Relaxed structures from a DFT study of the aqueous oxidation of the Si-Ge bond of SiH3-GeH3 (a cluster model of SiGe) by peracetic acid; 3 further explicit waters, one-step oxidation

They can include metastable forms and fragments. Learned potentials proposed many of the starting structures.

The reactants' complex (2 C, 1 Ge, 16 H, 6 O and 1 Si atoms, singlet), relaxed in B3LYP-D4 in a continuum of water:
26
pbc="F F F"
Si 2.469 0.99 -0.579
Ge 0.478 1.384 -1.84
O -2.131 -1.189 1.368
O -2.044 0.23 1.526
C -0.798 0.659 1.826
C -0.793 2.137 2.064
O 0.166 -0.074 1.906
O -2.279 -1.402 -1.232
O 0.766 -2.623 0.927
O 0.156 -2.477 -1.729
H 3.648 1.322 -1.423
H 2.575 -0.432 -0.17
H 2.507 1.85 0.631
H -0.796 1.202 -0.998
H 0.407 0.416 -3.039
H 0.484 2.825 -2.393
H -2.202 -1.274 0.356
H -0.642 2.306 3.143
H -1.732 2.609 1.749
H 0.059 2.574 1.525
H -2.279 -0.503 -1.597
H -1.393 -1.777 -1.487
H 1.718 -2.653 1.105
H 0.47 -1.763 1.298
H 0.464 -2.528 -0.788
H 0.722 -1.81 -2.147

The products' complex (2 C, 1 Ge, 16 H, 6 O and 1 Si atoms, singlet), relaxed in B3LYP-D4 in a continuum of water:
26
pbc="F F F"
Si -1.941 -1.642 1.104
Ge -0.402 -1.488 -1.691
O -1.624 -1.046 -0.4
O 2.425 0.466 -0.037
C 1.849 0.09 0.986
C 2.355 -1.034 1.842
O 0.729 0.626 1.424
O -0.284 2.562 0.039
O 1.643 2.313 -1.922
O -2.607 1.471 -0.932
H -3.049 -2.63 1.037
H -0.744 -2.311 1.67
H -2.356 -0.516 1.974
H 0.774 -2.144 -0.958
H -1.124 -2.453 -2.642
H -0.049 -0.152 -2.35
H 1.955 1.62 -1.292
H 3.332 -1.382 1.487
H 1.629 -1.862 1.803
H 2.423 -0.706 2.89
H 0.303 2.616 -0.751
H 0.37 1.384 0.833
H 1.281 1.817 -2.672
H -2.343 0.538 -0.754
H -1.153 2.238 -0.306
H -3.389 1.623 -0.38
